Relaxed surfaces of K3MoO5 (P-3m1)

Miller indices refer to the conventional cell with roughly a = 8.5 Å, c = 5.7 Å. A slab's termination, or an adsorbate's site, needn't be the most stable one. Unless it was free, the lattice is the bulk crystal's, which may come from another functional.

A (10-11) slab (24 K, 8 Mo and 40 O atoms, net moment 2 μB), relaxed in r2SCAN+U with the first 22 atoms held:
72
Lattice="10.1966 0 0 3.1567 15.4133 0 0 0 24.5364" pbc="T T F"
Mo 9.256 4.227 9.45
Mo 5.736 11.934 9.45
O 7.745 3.537 10.07
O 4.225 11.244 10.07
K 2.334 3.234 10.631
K 10.649 7.353 10.631
K 9.011 10.94 10.631
K 7.129 15.06 10.631
O 10.241 4.678 10.851
O 6.721 12.384 10.851
O 4.735 2.163 11.019
O 11.412 9.869 11.019
O 5.905 7.354 11.187
O 12.582 15.061 11.187
K 7.136 1.092 11.407
K 5.498 4.679 11.407
K 3.616 8.798 11.407
K 12.174 12.386 11.407
O 1.725 0.788 11.969
O 8.402 8.495 11.969
Mo 0.215 0.098 12.589
Mo 6.891 7.805 12.589
O 2.723 6.106 6.59
O 9.407 13.385 6.584
O 2.388 1.131 6.696
K 7.069 14.501 6.844
K 1.929 3.632 6.895
K 8.871 10.888 7.12
K 10.627 7.266 7.178
O 11.751 14.81 7.536
O 5.289 6.972 7.663
O 3.044 1.407 7.831
Mo 10.266 14.02 8.006
Mo 3.709 6.342 8.052
O 8.999 5.685 8.481
O 6.659 10.777 8.482
O 10.208 3.019 8.562
O 9.815 9.135 8.6
O 5.434 13.44 8.56
K 0.477 0.23 8.745
K 5.543 2.537 8.653
K 12.189 10.231 8.68
O 3.825 4.729 8.821
O 9.151 15.182 8.78
K 7.366 8.003 8.952
O 2.794 7.473 9.078
O 10.591 12.631 9.068
O 3.159 4.559 12.964
O 8.713 14.815 12.972
K 8.78 4.029 13.088
O 2.123 7.302 13.215
K 5.477 11.804 13.296
O 10.152 12.262 13.255
K 3.96 1.801 13.358
O 6.333 2.897 13.435
K 10.605 9.495 13.388
O 5.938 9.013 13.475
O 3.673 14.005 13.478
O 9.489 1.255 13.556
O 7.148 6.347 13.558
Mo 2.241 5.691 13.988
Mo 9.04 13.426 14.033
O 2.889 10.616 14.209
O 10.858 5.059 14.376
O 7.555 12.637 14.506
K 7.276 1.145 14.918
K 5.518 4.766 14.857
K 4.019 8.404 15.143
K 12.238 12.939 15.195
O 3.592 10.913 15.311
O 3.226 5.93 15.449
O 9.903 14.059 15.452

A (10-11) slab with H added as an adsorbate (1 H, 24 K, 8 Mo and 40 O atoms, net moment 1 μB), relaxed in r2SCAN+U with the first 25 atoms held:
73
Lattice="10.1966 0 0 3.1567 15.4133 0 0 0 24.5364" pbc="T T F"
O 2.723 6.106 6.59
O 9.407 13.385 6.584
O 2.388 1.131 6.695
K 7.069 14.501 6.844
K 1.929 3.632 6.895
K 8.871 10.888 7.119
K 10.627 7.266 7.178
O 11.751 14.81 7.536
O 5.289 6.972 7.663
O 3.044 1.407 7.831
Mo 10.266 14.02 8.005
Mo 3.709 6.342 8.051
O 8.999 5.685 8.48
O 6.659 10.777 8.482
O 10.208 3.019 8.562
O 9.815 9.135 8.6
O 5.434 13.44 8.56
K 0.477 0.23 8.745
K 5.543 2.537 8.652
K 12.189 10.231 8.68
O 3.825 4.729 8.821
O 9.151 15.182 8.779
K 7.366 8.003 8.952
O 2.794 7.473 9.078
O 10.591 12.631 9.068
Mo 9.234 4.218 9.443
Mo 5.722 11.928 9.458
O 7.683 3.53 9.957
O 4.194 11.214 10.009
K 9.08 10.832 10.641
K 2.326 3.298 10.662
K 10.614 7.475 10.665
K 7.18 15.016 10.681
O 10.142 4.68 10.892
O 6.682 12.322 10.891
O 4.689 2.151 10.99
O 12.529 15.171 10.998
O 6.091 7.269 11.138
O 11.481 9.897 11.09
K 12.151 12.442 11.248
K 3.665 8.736 11.288
K 5.52 4.581 11.447
K 7.073 1.227 11.452
O 1.729 0.804 11.798
O 8.461 8.53 12.192
Mo 0.222 0.074 12.384
Mo 6.876 7.859 12.607
O 3.167 4.527 13.019
O 8.704 14.876 13.022
K 8.775 4.11 13.159
O 2.187 7.291 13.176
O 10.171 12.333 13.178
O 3.678 13.914 13.154
O 5.792 9.1 13.272
K 5.417 11.779 13.329
K 3.944 1.803 13.358
O 9.537 1.153 13.477
O 6.346 2.921 13.463
K 10.785 9.586 13.522
O 7.005 6.491 13.723
Mo 2.261 5.708 14.001
Mo 9.05 13.439 14.018
O 10.859 5.118 14.391
O 7.574 12.621 14.472
O 2.745 10.55 14.776
K 7.315 1.115 14.874
K 5.498 4.75 14.932
K 12.293 12.994 15.007
K 4.096 8.407 15.098
O 9.93 14.027 15.447
O 3.23 5.967 15.468
O 3.809 11.029 15.696
H 3.411 10.864 16.559

A (10-11) slab with H added as an adsorbate (1 H, 24 K, 8 Mo and 40 O atoms, net moment 2.4 μB), relaxed in r2SCAN+U with the first 25 atoms held:
73
Lattice="10.1966 0 0 3.1567 15.4133 0 0 0 24.5364" pbc="T T F"
O 2.723 6.106 6.59
O 9.407 13.385 6.584
O 2.388 1.131 6.695
K 7.069 14.501 6.844
K 1.929 3.632 6.895
K 8.871 10.888 7.119
K 10.627 7.266 7.178
O 11.751 14.81 7.536
O 5.289 6.972 7.663
O 3.044 1.407 7.831
Mo 10.266 14.02 8.005
Mo 3.709 6.342 8.051
O 8.999 5.685 8.48
O 6.659 10.777 8.482
O 10.208 3.019 8.562
O 9.815 9.135 8.6
O 5.434 13.44 8.56
K 0.477 0.23 8.745
K 5.543 2.537 8.652
K 12.189 10.231 8.68
O 3.825 4.729 8.821
O 9.151 15.182 8.779
K 7.366 8.003 8.952
O 2.794 7.473 9.078
O 10.591 12.631 9.068
Mo 9.272 4.232 9.458
Mo 5.73 11.935 9.461
O 7.743 3.556 10.069
O 4.213 11.223 10.051
K 10.607 7.459 10.625
K 9.048 10.849 10.596
K 2.393 3.214 10.693
K 7.137 15.11 10.682
O 10.237 4.707 10.859
O 6.708 12.35 10.874
O 12.57 15.054 10.948
O 4.775 2.185 10.993
O 5.942 7.37 11.065
O 11.418 9.878 11.055
K 7.1 1.048 11.22
K 5.435 4.688 11.254
K 3.581 8.783 11.386
K 12.144 12.372 11.355
O 1.704 0.784 11.815
O 8.381 8.499 12.097
Mo 0.169 0.096 12.365
Mo 6.833 7.761 12.539
K 8.777 4.026 13.035
O 3.349 4.61 13.129
O 2.019 7.231 13.147
O 10.032 12.262 13.141
O 8.925 14.987 13.114
K 5.37 11.748 13.243
O 9.392 1.279 13.263
O 3.56 14.026 13.305
K 4.331 1.954 13.421
O 7.056 6.232 13.413
K 10.612 9.543 13.425
O 5.81 8.874 13.461
Mo 2.202 5.675 13.998
Mo 9.013 13.44 14.008
O 2.85 10.617 14.074
O 10.86 4.896 14.269
O 7.426 12.798 14.332
O 6.551 3.004 14.563
K 7.587 0.775 15.07
K 5.38 5.165 15.099
K 3.841 8.499 15.137
K 12.242 12.846 15.078
H 7.211 3.359 15.168
O 3.634 10.959 15.163
O 2.994 6.055 15.539
O 9.864 13.812 15.521

A (10-11) slab (24 K, 8 Mo and 40 O atoms, net moment 2 μB), relaxed in r2SCAN+U with the first 25 atoms held:
72
Lattice="10.1966 0 0 3.1567 15.4133 0 0 0 24.5364" pbc="T T F"
O 2.723 6.106 6.59
O 9.407 13.385 6.584
O 2.388 1.131 6.695
K 7.069 14.501 6.844
K 1.929 3.632 6.895
K 8.871 10.888 7.119
K 10.627 7.266 7.178
O 11.751 14.81 7.536
O 5.289 6.972 7.663
O 3.044 1.407 7.831
Mo 10.266 14.02 8.005
Mo 3.709 6.342 8.051
O 8.999 5.685 8.48
O 6.659 10.777 8.482
O 10.208 3.019 8.562
O 9.815 9.135 8.6
O 5.434 13.44 8.56
K 0.477 0.23 8.745
K 5.543 2.537 8.652
K 12.189 10.231 8.68
O 3.825 4.729 8.821
O 9.151 15.182 8.779
K 7.366 8.003 8.952
O 2.794 7.473 9.078
O 10.591 12.631 9.068
Mo 9.235 4.217 9.443
Mo 5.723 11.929 9.457
O 7.684 3.53 9.958
O 4.199 11.216 10.017
K 10.607 7.463 10.644
K 9.066 10.84 10.603
K 2.328 3.305 10.681
K 7.183 15.024 10.674
O 10.143 4.681 10.891
O 6.693 12.329 10.882
O 4.691 2.155 10.994
O 12.538 15.155 11.007
O 6.034 7.29 11.129
O 11.45 9.89 11.084
K 3.631 8.745 11.33
K 12.147 12.425 11.297
K 7.079 1.226 11.458
K 5.521 4.585 11.451
O 1.735 0.796 11.808
O 8.421 8.54 12.147
Mo 0.226 0.07 12.394
Mo 6.847 7.855 12.592
O 3.168 4.555 13.027
O 8.723 14.864 13.01
K 8.776 4.111 13.158
O 2.139 7.306 13.205
O 10.186 12.318 13.225
O 3.68 13.918 13.182
O 5.778 9.081 13.306
K 5.491 11.808 13.294
K 3.95 1.8 13.365
O 9.539 1.161 13.473
O 6.343 2.924 13.467
K 10.65 9.549 13.469
O 7.015 6.465 13.674
Mo 2.248 5.718 14.018
Mo 9.073 13.451 14.038
O 10.859 5.099 14.411
O 2.839 10.623 14.39
O 7.598 12.642 14.509
K 7.338 1.146 14.897
K 5.485 4.762 14.922
K 12.325 13.034 15.101
K 4.057 8.444 15.167
O 3.648 10.977 15.397
O 3.219 5.983 15.482
O 9.95 14.067 15.456
